Relaxed structures from a DFT study of gaseous BCl3(AsH3); name: (arsine)trichloroboron

They can include metastable forms and fragments. An ion may have rearranged or come apart. Learned potentials proposed many of the starting structures.

The neutral form of BCl3(AsH3) (1 As, 1 B, 3 Cl and 3 H atoms, singlet), relaxed in ωB97X-D3(BJ):
8
pbc="F F F"
B -0.1 -0.733 0.865
Cl 0.349 -2.337 0.137
Cl -1.844 -0.596 1.359
Cl 1.08 -0.114 2.102
As 0.085 0.628 -0.742
H -0.806 0.382 -1.918
H 1.437 0.709 -1.38
H -0.2 2.062 -0.423

The cation of BCl3(AsH3) (1 As, 1 B, 3 Cl and 3 H atoms, charge +1, doublet), relaxed in ωB97X-D3(BJ):
8
pbc="F F F"
B -0.93 -1.321 1.118
Cl -1.578 -2.557 2.089
Cl -1.617 0.279 1.028
Cl 0.522 -1.649 0.141
As 0.694 0.976 -0.988
H -0.208 1.988 -1.626
H 1.788 0.668 -1.961
H 1.328 1.618 0.199

The anion of BCl3(AsH3) (1 As, 1 B, 3 Cl and 3 H atoms, charge -1, doublet), relaxed in ωB97X-D3(BJ):
8
pbc="F F F"
B -1.181 -0.361 0.127
Cl -2.568 -1.48 0.693
Cl -1.199 -0.224 -1.746
Cl -1.395 1.346 0.875
As 2.27 0.094 -0.699
H 2.833 0.166 0.718
H -0.125 -0.819 0.481
H 1.365 1.279 -0.45
